Relaxed structures from a DFT study of the reaction O-H* + SiH2(NHtBu)2 → O-SiH(NHtBu)2* + H2 (first ligand exchange) on α-cristobalite SiO2(101) with 4.9 single silanols per nm²

They can include metastable forms, forms that only their symmetry keeps from distorting, and reference structures, such as a clean host or a free molecule. Many lattices were held, and may come from another functional. Learned potentials proposed many of the starting structures, and made any amorphous part.

A slab (8 C, 36 H, 2 N, 64 O and 33 Si atoms), relaxed in r2SCAN+rVV10 with the first 40 atoms held:
143
Lattice="12.8567 0 0 -2.0524 12.6918 0 0 0 27.5" pbc="T T F"
H 7.08 2.814 6
H 3.353 5.987 6
H -0.375 9.16 6
H 8.755 12.333 6
H 1.73 0.184 6.474
H 10.859 3.357 6.474
H 7.132 6.53 6.474
H 3.405 9.703 6.474
O 5.86 1.102 7.332
O 2.133 4.275 7.332
O 11.262 7.448 7.332
O 7.535 10.621 7.332
Si 6.589 2.542 7.355
Si 2.862 5.715 7.355
Si -0.866 8.888 7.355
Si 8.264 12.061 7.355
Si 2.254 0.295 7.843
O 9.267 0.518 7.773
Si 11.383 3.467 7.843
O 5.539 3.691 7.773
Si 7.656 6.64 7.843
O 1.812 6.864 7.773
Si 3.929 9.813 7.843
O 10.941 10.037 7.773
O 0 2.816 7.898
O 9.129 5.989 7.898
O 5.402 9.162 7.898
O 1.675 12.335 7.898
Si 5.232 0.017 8.345
O 2.383 1.84 8.29
Si 1.505 3.19 8.345
O 11.512 5.013 8.29
Si 10.634 6.363 8.345
O 7.785 8.186 8.29
Si 6.907 9.536 8.345
O 4.058 11.358 8.29
O 7.806 2.577 8.414
O 4.078 5.75 8.414
O 0.351 8.923 8.414
O 9.481 12.096 8.414
Si 10.776 11.238 8.847
Si 9.11 1.721 8.854
O 10.409 2.679 8.864
Si 5.378 4.892 8.857
O 6.682 5.847 8.865
Si 1.65 8.064 8.853
O 2.954 9.02 8.867
O -0.773 12.188 8.868
O 5.234 0.632 9.844
O 1.526 3.846 9.813
O 10.669 7.007 9.822
O 6.942 10.17 9.826
O 1.446 7.486 10.349
O 10.524 10.658 10.331
O 8.951 1.153 10.359
O 5.189 4.332 10.363
O 0.134 2.13 11.226
O 9.208 5.325 11.21
O 5.472 8.499 11.223
Si 4.596 0.398 11.31
Si 0.873 3.574 11.256
Si 9.991 6.743 11.255
Si 6.269 9.91 11.263
O 1.745 11.679 11.302
O -0.182 4.752 11.596
O 8.96 7.937 11.592
O 5.257 11.123 11.596
O 3.602 1.616 11.678
Si 9.43 1.369 11.894
Si 5.662 4.536 11.902
Si 1.918 7.68 11.886
Si 11.044 10.832 11.85
O -0.35 10.172 11.994
O 7.14 3.929 12.138
O 3.398 7.076 12.11
O 10.905 0.776 12.167
O 9.523 2.934 12.283
O 5.781 6.102 12.293
O 2.028 9.239 12.289
O -1.66 12.388 12.26
O 5.782 0.392 12.419
Si 12.469 1.107 12.381
O 2.043 3.638 12.362
Si 8.685 4.31 12.368
O 11.143 6.755 12.393
Si 4.935 7.475 12.366
O 7.42 9.915 12.4
Si 1.163 10.602 12.368
Si -0.397 5.879 12.741
Si 8.742 9.05 12.749
O 8.373 0.58 12.827
Si 3.338 2.765 12.802
O 0.877 6.872 12.829
O 10.01 10.053 12.825
Si 5.077 12.243 12.751
O 4.627 3.751 12.864
O -0.101 1.794 13.832
O 8.912 5.031 13.818
O 5.114 8.201 13.82
O 1.261 11.242 13.827
H 0.836 1.804 14.102
O 2.922 2.138 14.227
H 9.819 4.983 14.157
O -0.748 5.158 14.161
H 8.694 7.387 14.24
H 6.01 8.189 14.184
O 8.434 8.315 14.17
H 4.81 10.578 14.219
O 4.905 11.539 14.206
H -0.374 4.28 14.311
H 3.499 1.432 14.688
H 5.114 0.105 14.808
H -1.016 9.687 14.831
H 10.293 11.708 14.927
Si 1.318 11.531 15.437
N 4.367 0.269 15.484
H 6.73 1.523 15.557
H 5.417 2.717 15.593
C -1.085 9.628 15.921
H 1.923 10.325 16.039
C 10.267 11.618 16.015
N -0.171 11.898 16.147
C 5.949 1.967 16.184
H 10.918 8.989 16.162
H 1.66 0.185 16.272
H -0.184 9.143 16.308
H 9.412 10.992 16.289
H 10.107 12.617 16.436
C -1.287 11.013 16.535
C 4.99 0.89 16.692
H 4.46 12.049 16.874
H 3.327 2.256 16.977
H 6.438 2.472 17.02
C 3.711 12.54 17.502
C 3.903 1.526 17.554
H 3.038 11.774 17.899
H 3.22 0.769 17.95
C -1.34 10.898 18.062
H 6.274 0.318 18.347
H 4.359 2.044 18.402
H 10.686 10.261 18.379
H -0.408 10.47 18.443
H -1.473 11.884 18.515

A slab (8 C, 36 H, 2 N, 64 O and 33 Si atoms), relaxed in r2SCAN+rVV10 with the first 40 atoms held:
143
Lattice="12.8567 0 0 -2.0524 12.6918 0 0 0 27.5" pbc="T T F"
H 7.08 2.814 6
H 3.353 5.987 6
H -0.375 9.16 6
H 8.755 12.333 6
H 1.73 0.184 6.474
H 10.859 3.357 6.474
H 7.132 6.53 6.474
H 3.405 9.703 6.474
O 5.86 1.102 7.332
O 2.133 4.275 7.332
O 11.262 7.448 7.332
O 7.535 10.621 7.332
Si 6.589 2.542 7.355
Si 2.862 5.715 7.355
Si -0.866 8.888 7.355
Si 8.264 12.061 7.355
Si 2.254 0.295 7.843
O 9.267 0.518 7.773
Si 11.383 3.467 7.843
O 5.539 3.691 7.773
Si 7.656 6.64 7.843
O 1.812 6.864 7.773
Si 3.929 9.813 7.843
O 10.941 10.037 7.773
O 0 2.816 7.898
O 9.129 5.989 7.898
O 5.402 9.162 7.898
O 1.675 12.335 7.898
Si 5.232 0.017 8.345
O 2.383 1.84 8.29
Si 1.505 3.19 8.345
O 11.512 5.013 8.29
Si 10.634 6.363 8.345
O 7.785 8.186 8.29
Si 6.907 9.536 8.345
O 4.058 11.358 8.29
O 7.806 2.577 8.414
O 4.078 5.75 8.414
O 0.351 8.923 8.414
O 9.481 12.096 8.414
Si 10.773 11.237 8.849
Si 9.109 1.72 8.853
O 10.409 2.678 8.865
Si 5.378 4.893 8.855
O 6.681 5.848 8.865
Si 1.651 8.066 8.854
O 2.953 9.022 8.866
O -0.772 12.184 8.869
O 5.233 0.616 9.848
O 1.534 3.837 9.818
O 10.677 7.01 9.82
O 6.938 10.181 9.822
O 10.498 10.667 10.335
O 8.944 1.153 10.358
O 5.194 4.326 10.357
O 1.466 7.492 10.354
O 0.163 2.103 11.233
O 9.226 5.318 11.202
O 5.477 8.511 11.218
Si 4.605 0.399 11.321
Si 0.89 3.553 11.264
Si 10.006 6.737 11.255
Si 6.274 9.921 11.262
O 1.75 11.682 11.353
O -0.179 4.72 11.601
O 8.973 7.928 11.595
O 5.263 11.129 11.614
O 3.616 1.626 11.665
Si 9.439 1.364 11.889
Si 5.68 4.539 11.89
Si 1.931 7.678 11.894
O -0.358 10.151 11.941
Si 11.035 10.818 11.852
O 10.914 0.761 12.135
O 7.155 3.927 12.124
O 3.416 7.096 12.138
O 9.54 2.929 12.279
O 5.803 6.108 12.265
O 2.01 9.235 12.321
O -1.653 12.367 12.283
O 5.797 0.413 12.42
Si 12.474 1.087 12.381
O 2.054 3.626 12.377
Si 8.701 4.304 12.36
O 11.162 6.742 12.388
Si 4.962 7.481 12.367
O 7.434 9.92 12.389
Si 1.132 10.592 12.381
Si -0.385 5.857 12.739
Si 8.743 9.042 12.749
O 8.389 0.58 12.834
Si 3.365 2.768 12.799
O 0.898 6.839 12.817
O 10.019 10.033 12.842
Si 5.082 12.257 12.763
O 4.643 3.768 12.857
O -0.134 1.782 13.835
O 8.924 5.028 13.809
O 5.182 8.191 13.822
O 1.153 11.188 13.864
H 6.094 8.187 14.15
H 0.782 1.754 14.16
O 2.994 2.127 14.227
H 9.827 4.976 14.156
O -0.731 5.144 14.165
H 8.68 7.381 14.246
O 8.393 8.3 14.158
H 4.859 10.593 14.246
O 4.887 11.559 14.22
H -0.385 4.252 14.299
H 3.569 1.41 14.651
H 0.264 8.392 14.884
H 2.625 9.339 14.857
H 3.061 12.503 14.96
Si 0.933 11.718 15.395
N 4.323 0.129 15.521
H -0.321 12.49 15.52
H 6.564 1.563 15.711
H 5.184 2.678 15.746
H 0.846 7.1 15.945
C 0.427 8.11 15.927
C 2.716 9.118 15.924
H 3.181 8.134 16.011
C 5.738 1.935 16.326
H -0.547 8.083 16.428
H 3.387 9.853 16.38
N 0.751 10.463 16.527
C 1.354 9.119 16.612
C 4.831 0.781 16.756
H 3.046 2.004 16.96
H -0.143 10.491 17.003
H 4.415 12.076 17.017
H 6.168 2.431 17.201
C 3.648 1.314 17.559
C 3.58 12.479 17.598
H 3.006 0.497 17.905
H 2.943 11.652 17.919
C 1.523 8.746 18.085
H 1.924 7.733 18.182
H 4.009 1.848 18.441
H 6.04 0.277 18.488
H 0.56 8.779 18.605
H 2.205 9.439 18.584

A slab (8 C, 36 H, 2 N, 64 O and 33 Si atoms), relaxed in r2SCAN+rVV10 with the first 40 atoms held:
143
Lattice="12.8567 0 0 -2.0524 12.6918 0 0 0 27.5" pbc="T T F"
H 7.08 2.814 6
H 3.353 5.987 6
H -0.375 9.16 6
H 8.755 12.333 6
H 1.73 0.184 6.474
H 10.859 3.357 6.474
H 7.132 6.53 6.474
H 3.405 9.703 6.474
O 5.86 1.102 7.332
O 2.133 4.275 7.332
O 11.262 7.448 7.332
O 7.535 10.621 7.332
Si 6.589 2.542 7.355
Si 2.862 5.715 7.355
Si -0.866 8.888 7.355
Si 8.264 12.061 7.355
Si 2.254 0.295 7.843
O 9.267 0.518 7.773
Si 11.383 3.467 7.843
O 5.539 3.691 7.773
Si 7.656 6.64 7.843
O 1.812 6.864 7.773
Si 3.929 9.813 7.843
O 10.941 10.037 7.773
O 0 2.816 7.898
O 9.129 5.989 7.898
O 5.402 9.162 7.898
O 1.675 12.335 7.898
Si 5.232 0.017 8.345
O 2.383 1.84 8.29
Si 1.505 3.19 8.345
O 11.512 5.013 8.29
Si 10.634 6.363 8.345
O 7.785 8.186 8.29
Si 6.907 9.536 8.345
O 4.058 11.358 8.29
O 7.806 2.577 8.414
O 4.078 5.75 8.414
O 0.351 8.923 8.414
O 9.481 12.096 8.414
Si 9.108 1.722 8.85
O 10.409 2.678 8.863
Si 5.377 4.89 8.852
O 6.679 5.848 8.866
Si 1.651 8.068 8.854
O 2.956 9.019 8.866
Si 10.778 11.238 8.854
O -0.774 12.191 8.866
O 5.258 0.643 9.828
O 1.53 3.829 9.826
O 10.667 7.012 9.819
O 6.907 10.164 9.832
O 5.181 4.297 10.343
O 8.935 1.158 10.353
O 1.453 7.51 10.36
O 10.556 10.67 10.351
O 0.086 2.149 11.238
O 9.159 5.365 11.198
Si 9.971 6.766 11.247
Si 4.581 0.399 11.269
Si 0.861 3.573 11.266
O 5.435 8.553 11.3
Si 6.242 9.961 11.286
O 1.731 11.681 11.252
O 3.56 1.618 11.57
O -0.17 4.774 11.594
O 8.961 7.98 11.575
O 5.261 11.199 11.609
Si 9.402 1.403 11.885
Si 5.646 4.517 11.879
Si 1.905 7.709 11.902
Si 11.05 10.86 11.884
O 7.124 3.923 12.136
O -0.336 10.237 12.078
O 10.862 0.777 12.164
O 9.531 2.974 12.243
O 5.754 6.091 12.224
O 3.372 7.087 12.157
O 2.023 9.264 12.326
O -1.686 12.423 12.281
O 5.734 0.442 12.4
Si 12.417 1.124 12.388
O 2.015 3.596 12.401
Si 8.665 4.332 12.352
O 11.118 6.754 12.389
Si 4.921 7.463 12.389
O 7.419 9.961 12.398
Si 1.193 10.658 12.4
Si 3.337 2.719 12.738
Si -0.413 5.894 12.739
Si 8.731 9.083 12.74
O 8.326 0.664 12.829
O 4.599 3.73 12.833
O 0.849 6.903 12.83
O 10.007 10.073 12.845
Si 5.034 12.319 12.765
O -0.192 1.822 13.844
O 8.89 5.048 13.805
O 1.386 11.377 13.836
O 5.118 8.064 13.893
O 3.004 1.958 14.141
H 6.032 8.264 14.144
O 8.387 8.326 14.145
H 3.323 1.047 14.228
H 0.722 1.784 14.166
H 9.794 4.999 14.15
O -0.753 5.166 14.158
H 8.655 7.4 14.216
O 4.875 11.607 14.18
H -0.417 4.27 14.283
H 2.02 10.919 14.48
H 3.444 9.363 14.755
H 7.935 11.01 14.965
H 1.466 7.99 15.128
H 7.178 12.563 15.326
H 0.516 9.451 15.464
N 3.159 10.049 15.458
Si 4.471 11.168 15.701
C 7.769 11.748 15.754
C 1.176 8.7 15.909
H 8.738 12.156 16.055
H 3.632 7.557 16.426
H 5.889 9.468 16.391
H 4.004 12.377 16.402
C 2.409 9.347 16.539
N 5.779 10.464 16.533
H 0.608 8.149 16.663
H 8.168 9.256 16.79
C 7.051 11.105 16.946
H 1.398 11.175 17.127
C 3.272 8.26 17.184
C 7.936 10.015 17.545
H 8.158 0.262 17.601
C 1.985 10.373 17.584
H 4.133 8.698 17.695
H 2.69 7.696 17.919
H 8.881 10.437 17.896
C 6.753 12.168 18.003
H 2.853 10.817 18.081
H 7.68 12.64 18.339
H 7.437 9.534 18.391
H 1.372 9.891 18.35
H 6.253 11.721 18.865

A slab (8 C, 36 H, 2 N, 64 O and 33 Si atoms), relaxed in r2SCAN+rVV10 with the first 40 atoms held:
143
Lattice="12.8567 0 0 -2.0524 12.6918 0 0 0 27.5" pbc="T T F"
H 7.08 2.814 6
H 3.353 5.987 6
H -0.375 9.16 6
H 8.755 12.333 6
H 1.73 0.184 6.474
H 10.859 3.357 6.474
H 7.132 6.53 6.474
H 3.405 9.703 6.474
O 5.86 1.102 7.332
O 2.133 4.275 7.332
O 11.262 7.448 7.332
O 7.535 10.621 7.332
Si 6.589 2.542 7.355
Si 2.862 5.715 7.355
Si -0.866 8.888 7.355
Si 8.264 12.061 7.355
Si 2.254 0.294 7.843
O 9.266 0.518 7.774
Si 11.383 3.467 7.843
O 5.539 3.691 7.774
Si 7.656 6.64 7.843
O 1.812 6.864 7.774
Si 3.929 9.813 7.843
O 10.942 10.037 7.774
O 0 2.816 7.898
O 9.129 5.989 7.898
O 5.402 9.162 7.898
O 1.675 12.335 7.898
Si 5.232 0.017 8.345
O 2.383 1.84 8.29
Si 1.505 3.19 8.345
O 11.512 5.013 8.29
Si 10.634 6.363 8.345
O 7.785 8.186 8.29
Si 6.907 9.536 8.345
O 4.058 11.358 8.29
O 7.806 2.577 8.414
O 4.078 5.75 8.414
O 0.351 8.923 8.414
O 9.48 12.096 8.414
Si 10.777 11.239 8.847
Si 9.11 1.72 8.854
O 10.409 2.679 8.865
Si 5.378 4.892 8.858
O 6.681 5.848 8.866
Si 1.65 8.064 8.853
O 2.954 9.021 8.868
O -0.773 12.189 8.869
O 5.234 0.633 9.842
O 1.523 3.852 9.81
O 10.666 7.01 9.822
O 6.934 10.173 9.826
O 1.45 7.475 10.344
O 10.534 10.657 10.332
O 8.955 1.15 10.359
O 5.19 4.331 10.364
O 0.125 2.146 11.231
O 9.194 5.342 11.216
O 5.463 8.513 11.232
Si 4.593 0.412 11.31
Si 0.867 3.588 11.253
Si 9.985 6.755 11.255
Si 6.262 9.923 11.266
O 1.736 11.696 11.309
O -0.185 4.769 11.591
O 8.961 7.957 11.59
O 5.254 11.138 11.604
O 3.6 1.634 11.665
Si 9.431 1.379 11.894
Si 5.662 4.541 11.903
Si 1.922 7.681 11.88
Si 11.049 10.843 11.853
O -0.347 10.182 12.016
O 7.137 3.932 12.149
O 3.397 7.075 12.12
O 10.904 0.783 12.178
O -1.657 12.401 12.248
O 9.527 2.946 12.268
O 5.784 6.109 12.284
O 2.036 9.245 12.258
O 5.779 0.411 12.418
Si 12.468 1.116 12.383
O 2.038 3.656 12.357
Si 8.683 4.317 12.37
O 11.136 6.766 12.393
Si 4.935 7.479 12.372
O 7.416 9.929 12.401
Si 1.173 10.605 12.369
Si -0.401 5.894 12.739
Si 8.739 9.068 12.748
O 8.369 0.599 12.829
Si 3.331 2.779 12.793
O 0.873 6.888 12.827
O 10.006 10.072 12.825
Si 5.073 12.263 12.756
O 4.621 3.764 12.865
O -0.092 1.794 13.837
O 8.917 5.025 13.825
O 5.119 8.194 13.83
O 1.315 11.213 13.838
H 0.851 1.828 14.084
O 2.905 2.145 14.212
H 9.828 4.981 14.155
O -0.753 5.174 14.16
H 6.02 8.197 14.181
O 8.43 8.335 14.17
H 4.796 10.611 14.239
O 4.9 11.571 14.217
H -0.357 4.309 14.324
H 8.717 7.417 14.257
H 3.481 1.436 14.678
H 5.1 0.121 14.846
H -1.117 9.669 14.799
H 10.165 11.66 14.93
Si 1.283 11.55 15.437
N 4.327 0.292 15.49
H 6.666 1.586 15.631
H 5.332 2.757 15.589
C -1.131 9.626 15.891
C 10.192 11.592 16.02
N -0.249 11.917 16.049
H 1.542 0.201 16.1
H 1.856 10.369 16.116
C 5.854 2.029 16.217
H 10.899 8.973 16.185
H -0.203 9.165 16.239
H 9.362 10.959 16.346
H 10.035 12.596 16.429
C -1.331 11.017 16.493
C 4.894 0.945 16.709
H 3.203 2.291 16.909
H 4.381 12.133 16.976
H 6.3 2.56 17.062
C 3.763 1.575 17.517
C 3.601 12.623 17.565
H 3.074 0.813 17.891
C -1.32 10.922 18.021
H 2.927 11.853 17.952
H 6.124 0.426 18.419
H 4.177 2.107 18.378
H 10.734 10.272 18.381
H -0.365 10.519 18.371
H -1.458 11.912 18.467

A slab (8 C, 36 H, 2 N, 64 O and 33 Si atoms), relaxed in r2SCAN+rVV10 with the first 40 atoms held:
143
Lattice="12.8567 0 0 -2.0524 12.6918 0 0 0 27.5" pbc="T T F"
H 7.08 2.814 6
H 3.353 5.987 6
H -0.375 9.16 6
H 8.755 12.333 6
H 1.73 0.184 6.474
H 10.859 3.357 6.474
H 7.132 6.53 6.474
H 3.405 9.703 6.474
O 5.86 1.102 7.332
O 2.133 4.275 7.332
O 11.262 7.448 7.332
O 7.535 10.621 7.332
Si 6.589 2.542 7.355
Si 2.862 5.715 7.355
Si -0.866 8.888 7.355
Si 8.264 12.061 7.355
Si 2.254 0.295 7.843
O 9.267 0.518 7.773
Si 11.383 3.467 7.843
O 5.539 3.691 7.773
Si 7.656 6.64 7.843
O 1.812 6.864 7.773
Si 3.929 9.813 7.843
O 10.941 10.037 7.773
O 0 2.816 7.898
O 9.129 5.989 7.898
O 5.402 9.162 7.898
O 1.675 12.335 7.898
Si 5.232 0.017 8.345
O 2.383 1.84 8.29
Si 1.505 3.19 8.345
O 11.512 5.013 8.29
Si 10.634 6.363 8.345
O 7.785 8.186 8.29
Si 6.907 9.536 8.345
O 4.058 11.358 8.29
O 7.806 2.577 8.414
O 4.078 5.75 8.414
O 0.351 8.923 8.414
O 9.481 12.096 8.414
Si 10.777 11.239 8.847
Si 9.11 1.721 8.854
O 10.409 2.68 8.865
Si 5.378 4.893 8.858
O 6.681 5.848 8.865
Si 1.65 8.064 8.852
O 2.953 9.02 8.867
O -0.773 12.189 8.868
O 5.232 0.632 9.843
O 1.523 3.85 9.811
O 10.666 7.009 9.821
O 6.932 10.171 9.827
O 1.447 7.475 10.344
O 10.534 10.658 10.332
O 8.955 1.152 10.359
O 5.191 4.332 10.364
O 0.125 2.142 11.229
O 9.191 5.34 11.211
O 5.456 8.513 11.232
Si 4.591 0.411 11.311
Si 0.865 3.585 11.252
Si 9.983 6.753 11.253
Si 6.258 9.921 11.266
O 1.735 11.694 11.314
O -0.19 4.765 11.588
O 8.958 7.955 11.585
O 5.253 11.138 11.604
O 3.598 1.633 11.666
Si 9.43 1.38 11.895
Si 5.66 4.542 11.904
Si 1.916 7.678 11.881
Si 11.045 10.842 11.854
O -0.351 10.183 12.019
O 3.392 7.072 12.12
O 10.902 0.785 12.18
O 7.135 3.934 12.15
O 9.524 2.947 12.27
O 5.781 6.111 12.286
O 2.03 9.241 12.263
O -1.661 12.4 12.254
O 5.777 0.413 12.418
Si 12.467 1.117 12.385
O 2.035 3.653 12.359
Si 8.682 4.319 12.369
O 11.132 6.763 12.393
Si 4.928 7.479 12.373
O 7.412 9.924 12.402
Si 1.17 10.603 12.373
Si -0.406 5.889 12.737
Si 8.736 9.063 12.746
O 8.368 0.599 12.829
Si 3.329 2.778 12.793
O 0.868 6.881 12.827
O 10.002 10.07 12.824
Si 5.07 12.264 12.755
O 4.619 3.764 12.864
O -0.092 1.8 13.836
O 8.919 5.033 13.821
O 5.108 8.195 13.83
O 1.31 11.209 13.843
H 0.851 1.832 14.084
H 9.83 4.991 14.149
O 2.904 2.143 14.212
O -0.757 5.163 14.155
H 8.704 7.401 14.241
H 6.009 8.196 14.184
O 8.43 8.325 14.166
H 4.796 10.611 14.238
O 4.895 11.571 14.216
H -0.377 4.289 14.308
H 3.478 1.433 14.678
H -1.123 9.684 14.79
H 5.097 0.115 14.852
H 10.157 11.658 14.941
Si 1.279 11.544 15.442
N 4.323 0.287 15.496
H 6.621 1.649 15.612
H 5.259 2.787 15.628
C -1.142 9.627 15.881
C 10.191 11.598 16.031
H 1.542 0.197 16.112
H 1.855 10.363 16.117
N -0.25 11.913 16.058
C 5.811 2.057 16.226
H 10.883 8.976 16.164
H -0.217 9.156 16.228
H 9.357 10.976 16.368
H 10.048 12.607 16.433
C -1.335 11.012 16.499
C 4.889 0.939 16.714
H 4.422 12.168 16.936
H 3.164 2.233 16.957
H 6.264 2.577 17.074
C 3.755 1.527 17.548
C 3.637 12.626 17.544
H 3.093 0.742 17.924
H 2.991 11.832 17.928
C -1.321 10.905 18.027
H 6.158 0.43 18.399
H 4.167 2.062 18.407
H 10.735 10.251 18.384
H -0.364 10.5 18.369
H -1.456 11.891 18.482
